Relaxed structures from a DFT study of the fcc Rh(111) / 4 atomic planes of rock-salt ZrN(001) / fcc Rh(111) junction

They can include metastable forms and reference structures, such as a clean host or a free molecule. Learned potentials proposed many of the starting structures, and made any amorphous part.

The stack (N12Rh50Zr12), relaxed in r2SCAN under constraints:
74
Lattice="4.6319 0 0 -2.316 6.7722 0 0 0 43" pbc="T T F"
Rh 3.121 0 6.5
Rh 0.805 1.354 6.5
Rh 3.121 2.709 6.5
Rh 0.805 4.063 6.5
Rh -1.511 5.418 6.5
Rh 1.57 0 8.693
Rh 3.886 1.354 8.693
Rh 1.57 2.709 8.693
Rh -0.746 4.063 8.693
Rh 1.57 5.418 8.693
Rh 0.019 -0.001 10.864
Rh 2.332 1.355 10.868
Rh 0.019 2.71 10.863
Rh 2.338 4.062 10.853
Rh 0.022 5.419 10.853
Rh 0.793 4.065 13.041
Rh -1.523 5.42 13.042
Rh 3.101 0.002 13.053
Rh 0.769 1.357 13.053
Rh 3.102 2.711 13.054
Rh 1.543 0.008 15.261
Rh 3.858 1.355 15.332
Rh 1.543 2.709 15.26
Rh -0.763 4.108 15.273
Rh 1.553 5.377 15.269
Zr 0.47 1.381 17.614
Zr 2.72 3.637 17.595
Zr 0.408 5.898 17.592
N 2.738 1.381 18.172
N 0.425 3.643 18.173
N -1.889 5.892 18.172
Zr 2.75 1.381 20.237
Zr 0.428 3.64 20.235
Zr -1.89 5.894 20.235
N 0.427 1.382 20.369
N 2.744 3.639 20.378
N 0.43 5.896 20.38
N 2.742 1.381 22.654
N 0.426 3.638 22.662
N -1.887 5.896 22.657
Zr 0.427 1.38 22.798
Zr 2.748 3.638 22.797
Zr 0.423 5.897 22.797
N 0.428 1.382 24.862
N 2.743 3.637 24.859
N 0.431 5.896 24.863
Zr 2.726 1.378 25.444
Zr 0.471 3.638 25.418
Zr -1.914 5.898 25.438
Rh -0.722 3.584 27.73
Rh -0.71 6.322 27.741
Rh 3.922 0.86 27.751
Rh 1.604 2.267 27.778
Rh 1.605 4.921 27.78
Rh 2.372 0.884 29.987
Rh 0.04 2.24 29.982
Rh 2.356 3.592 29.997
Rh 0.04 4.943 29.981
Rh 2.374 6.298 29.987
Rh 0.813 0.886 32.169
Rh 3.125 2.239 32.179
Rh 0.809 3.593 32.183
Rh -1.506 4.947 32.178
Rh 0.813 6.3 32.169
Rh 3.892 0.885 34.343
Rh 1.576 2.239 34.343
Rh -0.74 3.593 34.343
Rh 1.576 4.948 34.343
Rh -0.74 6.302 34.343
Rh 2.342 0.885 36.536
Rh 0.026 2.239 36.536
Rh 2.342 3.593 36.536
Rh 0.026 4.948 36.536
Rh 2.342 6.302 36.536

The stack (N12Rh50Zr12), relaxed in r2SCAN under constraints:
74
Lattice="4.6319 0 0 -2.316 6.7722 0 0 0 43" pbc="T T F"
Rh 3.121 0 6.5
Rh 0.805 1.354 6.5
Rh 3.121 2.709 6.5
Rh 0.805 4.063 6.5
Rh -1.511 5.418 6.5
Rh 1.57 0 8.693
Rh 3.886 1.354 8.693
Rh 1.57 2.709 8.693
Rh -0.746 4.063 8.693
Rh 1.57 5.418 8.693
Rh 0.019 0 10.858
Rh 2.336 1.357 10.862
Rh 0.022 2.707 10.864
Rh 2.338 4.064 10.864
Rh 0.02 5.415 10.862
Rh 3.084 0.001 13.031
Rh 0.77 1.353 13.05
Rh 3.115 2.711 13.048
Rh 0.798 4.062 13.048
Rh -1.547 5.421 13.049
Rh 2.341 1.33 15.255
Rh 0.028 2.733 15.303
Rh 2.343 4.042 15.298
Rh 0.024 5.448 15.255
Rh -2.302 6.771 15.31
Zr 1.185 0.024 17.614
Zr 3.434 2.285 17.592
Zr 1.121 4.536 17.59
N 3.456 0.023 18.176
N 1.142 2.28 18.174
N -1.172 4.542 18.173
Zr 3.46 0.024 20.237
Zr 1.138 2.283 20.237
Zr -1.18 4.537 20.237
N 1.139 0.025 20.379
N 3.456 2.282 20.38
N 1.142 4.539 20.382
N 3.455 0.024 22.66
N 1.138 2.282 22.663
N -1.175 4.539 22.658
Zr 1.138 0.023 22.8
Zr 3.459 2.281 22.799
Zr 1.135 4.541 22.8
N 1.141 0.025 24.865
N 3.455 2.282 24.862
N 1.143 4.539 24.865
Zr 3.435 0.022 25.443
Zr 1.184 2.282 25.421
Zr -1.198 4.542 25.443
Rh -0.009 2.277 27.732
Rh 0.002 5.009 27.748
Rh 2.318 6.319 27.75
Rh 2.317 0.952 27.782
Rh 2.317 3.605 27.782
Rh 0.752 0.927 29.984
Rh 3.068 2.279 30
Rh 0.752 3.63 29.984
Rh -1.547 4.985 29.989
Rh 0.769 6.344 29.989
Rh 3.838 0.926 32.181
Rh 1.521 2.28 32.186
Rh -0.794 3.635 32.181
Rh 1.525 4.988 32.172
Rh -0.791 6.345 32.172
Rh 2.289 0.926 34.346
Rh -0.027 2.281 34.346
Rh 2.289 3.635 34.346
Rh -0.027 4.989 34.346
Rh 2.289 6.344 34.346
Rh 0.738 0.926 36.539
Rh 3.054 2.281 36.539
Rh 0.738 3.635 36.539
Rh -1.578 4.989 36.539
Rh 0.738 6.344 36.539

The stack (N12Rh50Zr12), relaxed in r2SCAN under constraints:
74
Lattice="4.6319 0 0 -2.316 6.7722 0 0 0 43" pbc="T T F"
Rh 3.121 0 6.5
Rh 0.805 1.354 6.5
Rh 3.121 2.709 6.5
Rh 0.805 4.063 6.5
Rh -1.511 5.418 6.5
Rh 1.57 0 8.693
Rh 3.886 1.354 8.693
Rh 1.57 2.709 8.693
Rh -0.746 4.063 8.693
Rh 1.57 5.418 8.693
Rh 2.338 1.356 10.854
Rh 0.019 2.708 10.864
Rh 2.332 4.064 10.868
Rh 0.019 5.419 10.863
Rh -2.294 6.771 10.853
Rh 3.108 0.002 13.041
Rh 0.792 1.356 13.043
Rh 3.099 2.711 13.054
Rh 0.768 4.066 13.053
Rh -1.531 5.42 13.054
Rh 1.552 0.045 15.276
Rh 3.867 1.314 15.271
Rh 1.542 2.718 15.262
Rh -0.776 4.063 15.33
Rh 1.541 5.418 15.26
Zr 2.717 1.845 17.594
Zr 0.462 4.1 17.614
Zr -1.921 6.358 17.598
N 0.419 1.84 18.174
N 2.727 4.101 18.177
N 0.419 6.362 18.175
Zr 0.419 1.842 20.239
Zr 2.746 4.101 20.239
Zr 0.418 6.36 20.239
N 2.738 1.844 20.381
N 0.418 4.101 20.374
N -1.894 6.358 20.38
N 0.422 1.844 22.653
N 2.733 4.101 22.666
N 0.422 6.358 22.653
Zr 2.735 1.842 22.801
Zr 0.43 4.101 22.799
Zr -1.897 6.36 22.801
N 2.735 1.837 24.863
N 0.411 4.101 24.861
N -1.897 6.365 24.863
Zr 0.398 1.846 25.447
Zr 2.777 4.101 25.422
Zr 0.398 6.356 25.447
Rh 1.505 4.101 27.684
Rh 3.837 0.08 27.767
Rh 1.521 1.349 27.767
Rh -0.808 2.751 27.771
Rh -0.808 5.45 27.77
Rh 0.768 0.038 30.003
Rh 3.084 1.393 30.003
Rh 0.751 2.752 29.986
Rh 3.042 4.102 29.981
Rh 0.752 5.452 29.986
Rh 3.83 0.037 32.179
Rh 1.514 1.397 32.18
Rh -0.803 2.75 32.172
Rh 1.512 4.103 32.173
Rh -0.803 5.456 32.172
Rh 2.279 0.039 34.345
Rh -0.037 1.394 34.345
Rh 2.279 2.748 34.345
Rh -0.037 4.103 34.345
Rh 2.279 5.457 34.345
Rh 0.729 0.039 36.538
Rh 3.045 1.394 36.538
Rh 0.729 2.748 36.538
Rh 3.045 4.103 36.538
Rh 0.729 5.457 36.538

The stack (N12Rh48Zr12), relaxed in r2SCAN under constraints:
72
Lattice="4.6319 0 0 -2.316 6.7722 0 0 0 43" pbc="T T F"
Rh 3.121 0 6.5
Rh 0.805 1.354 6.5
Rh 3.121 2.709 6.5
Rh 0.805 4.063 6.5
Rh -1.511 5.418 6.5
Rh 1.57 0 8.693
Rh 3.886 1.354 8.693
Rh 1.57 2.709 8.693
Rh -0.746 4.063 8.693
Rh 1.57 5.418 8.693
Rh 0.011 0 10.84
Rh 2.332 1.366 10.854
Rh 0.027 2.709 10.866
Rh 2.343 4.063 10.866
Rh 0.015 5.406 10.855
Rh 3.085 0.002 12.971
Rh 0.769 1.326 13.073
Rh 3.113 2.737 13.063
Rh 0.796 4.041 13.062
Rh -1.546 5.449 13.073
Rh 4.047 0 15.239
Rh 1.801 2.375 15.238
Rh -0.513 4.385 15.237
Zr -0.567 2.239 17.013
Zr 1.749 4.524 17.012
Zr -0.573 6.767 16.966
N 1.75 2.244 17.284
N -0.567 4.52 17.284
N 1.768 6.767 17.299
Zr 1.749 2.25 19.41
N -0.569 2.251 19.406
Zr -0.566 4.513 19.411
N 1.746 4.512 19.404
N -0.566 6.767 19.401
Zr 1.742 6.767 19.415
N 1.748 2.253 21.745
N -0.569 4.51 21.748
N 1.751 6.768 21.753
Zr -0.568 2.255 21.86
Zr 1.752 4.507 21.859
Zr -0.576 6.769 21.86
N -0.565 2.256 23.931
N 1.75 4.508 23.929
N -0.564 6.767 23.93
Zr 1.749 2.25 24.504
Zr -0.531 4.511 24.487
Zr 1.711 6.769 24.483
Rh 0.619 0.221 26.781
Rh 2.934 1.544 26.828
Rh 0.612 2.955 26.838
Rh 2.923 4.239 26.811
Rh 0.619 5.613 26.843
Rh 3.706 0.205 29.047
Rh 1.38 1.561 29.047
Rh -0.945 5.623 29.043
Rh -0.949 2.917 29.05
Rh 1.368 4.27 29.06
Rh 2.142 0.207 31.231
Rh -0.175 1.564 31.233
Rh 2.137 2.916 31.244
Rh -0.178 4.272 31.246
Rh 2.14 5.625 31.238
Rh 0.589 0.208 33.406
Rh 2.905 1.563 33.406
Rh 0.589 2.917 33.406
Rh 2.905 4.272 33.406
Rh 0.589 5.626 33.406
Rh 3.67 0.208 35.599
Rh 1.354 1.563 35.599
Rh -0.962 2.917 35.599
Rh 1.354 4.272 35.599
Rh -0.962 5.626 35.599

The stack (N12Rh48Zr12), relaxed in r2SCAN under constraints:
72
Lattice="4.6319 0 0 -2.316 6.7722 0 0 0 43" pbc="T T F"
Rh 3.121 0 6.5
Rh 0.805 1.354 6.5
Rh 3.121 2.709 6.5
Rh 0.805 4.063 6.5
Rh -1.511 5.418 6.5
Rh 1.57 0 8.693
Rh 3.886 1.354 8.693
Rh 1.57 2.709 8.693
Rh -0.746 4.063 8.693
Rh 1.57 5.418 8.693
Rh 2.332 1.354 10.868
Rh 0.018 2.711 10.865
Rh 2.337 4.063 10.855
Rh 0.021 5.419 10.853
Rh -2.297 6.772 10.862
Rh 0.792 4.067 13.046
Rh -1.525 5.42 13.041
Rh 3.102 0.001 13.055
Rh 0.768 1.356 13.052
Rh 3.097 2.712 13.052
Rh 3.855 1.366 15.324
Rh 1.54 2.699 15.266
Rh -0.768 4.109 15.267
Rh 1.551 5.382 15.286
Rh -0.777 6.771 15.258
Zr 0.449 1.243 17.616
Zr 2.713 3.498 17.592
Zr 0.378 5.758 17.605
N 2.719 1.243 18.176
N 0.405 3.503 18.175
N -1.908 5.753 18.176
Zr 2.728 1.242 20.245
Zr 0.41 3.501 20.24
Zr -1.911 5.758 20.243
N 0.407 1.243 20.359
N 2.722 3.5 20.371
N 0.41 5.758 20.366
Zr 0.406 1.245 22.699
N 2.723 1.244 22.701
N 0.406 3.5 22.706
Zr 2.728 3.5 22.697
N -1.906 5.756 22.702
Zr 0.407 5.754 22.7
N 0.407 1.25 24.822
N 2.704 3.499 24.811
N 0.405 5.748 24.825
Zr 2.72 1.254 25.099
Zr 0.413 3.497 25.143
Zr -1.908 5.744 25.099
Rh 0.35 1.121 26.869
Rh 2.748 3.509 26.871
Rh 0.366 5.867 26.874
Rh 3.694 0.681 29.049
Rh 1.406 2.099 29.04
Rh 1.402 4.75 29.036
Rh -0.91 3.412 29.136
Rh -0.938 6.149 29.054
Rh 2.147 0.712 31.244
Rh 2.147 6.129 31.247
Rh -0.156 2.053 31.258
Rh 2.164 3.421 31.27
Rh -0.159 4.785 31.254
Rh 0.604 0.711 33.418
Rh 2.92 2.066 33.418
Rh 0.604 3.42 33.418
Rh 2.92 4.775 33.418
Rh 0.604 6.129 33.418
Rh 3.685 0.711 35.61
Rh 1.369 2.066 35.61
Rh -0.947 3.42 35.61
Rh 1.369 4.775 35.61
Rh -0.947 6.129 35.61

One of the parted halves (N12Rh25Zr12), relaxed in r2SCAN with the first 10 atoms held:
49
Lattice="4.6319 0 0 -2.316 6.7722 0 0 0 43" pbc="T T F"
Rh 3.121 0 6.5
Rh 0.805 1.354 6.5
Rh 3.121 2.709 6.5
Rh 0.805 4.063 6.5
Rh -1.511 5.418 6.5
Rh 1.57 0 8.693
Rh 3.886 1.354 8.693
Rh 1.57 2.709 8.693
Rh -0.746 4.063 8.693
Rh 1.57 5.418 8.693
Rh 2.332 1.355 10.87
Rh 0.018 2.71 10.865
Rh 2.338 4.063 10.854
Rh 0.022 5.419 10.854
Rh -2.297 6.771 10.865
Rh 0.792 4.066 13.042
Rh -1.524 5.418 13.042
Rh 3.099 0.001 13.056
Rh 0.767 1.356 13.057
Rh 3.1 2.711 13.056
Rh 1.543 0.005 15.259
Rh 3.859 1.356 15.322
Rh 1.543 2.708 15.259
Rh -0.763 4.104 15.266
Rh 1.553 5.381 15.266
Zr 0.467 1.357 17.644
Zr 2.72 3.613 17.627
Zr 0.404 5.873 17.627
N 2.74 1.357 18.145
N 0.423 3.618 18.146
N -1.893 5.869 18.146
Zr 2.746 1.357 20.249
Zr 0.424 3.616 20.247
Zr -1.892 5.87 20.247
N 0.426 1.357 20.268
N 2.742 3.614 20.275
N 0.425 5.872 20.275
Zr 0.426 1.357 22.628
N 2.741 1.357 22.592
N 0.425 3.614 22.593
Zr 2.741 3.615 22.629
N -1.891 5.872 22.593
Zr 0.425 5.871 22.629
Zr 2.741 1.357 24.796
Zr 0.425 3.614 24.796
Zr -1.891 5.871 24.796
N 0.425 1.357 24.981
N 2.741 3.614 24.984
N 0.425 5.872 24.984

One of the parted halves (Rh25), relaxed in r2SCAN with the first 10 atoms held:
25
Lattice="4.6319 0 0 -2.316 6.7722 0 0 0 43" pbc="T T F"
Rh 3.892 0.885 34.343
Rh 1.576 2.239 34.343
Rh -0.74 3.593 34.343
Rh 1.576 4.948 34.343
Rh -0.74 6.302 34.343
Rh 2.342 0.885 36.536
Rh 0.026 2.239 36.536
Rh 2.342 3.593 36.536
Rh 0.026 4.948 36.536
Rh 2.342 6.302 36.536
Rh 3.913 0.885 27.823
Rh 1.597 2.239 27.823
Rh -0.719 3.593 27.823
Rh 1.597 4.948 27.823
Rh -0.719 6.302 27.823
Rh 2.362 0.884 29.972
Rh 0.045 2.239 29.972
Rh 2.361 3.593 29.972
Rh 0.046 4.947 29.972
Rh 2.361 6.302 29.972
Rh 0.811 0.884 32.161
Rh 3.127 2.239 32.161
Rh 0.811 3.593 32.161
Rh -1.505 4.948 32.161
Rh 0.811 6.302 32.161
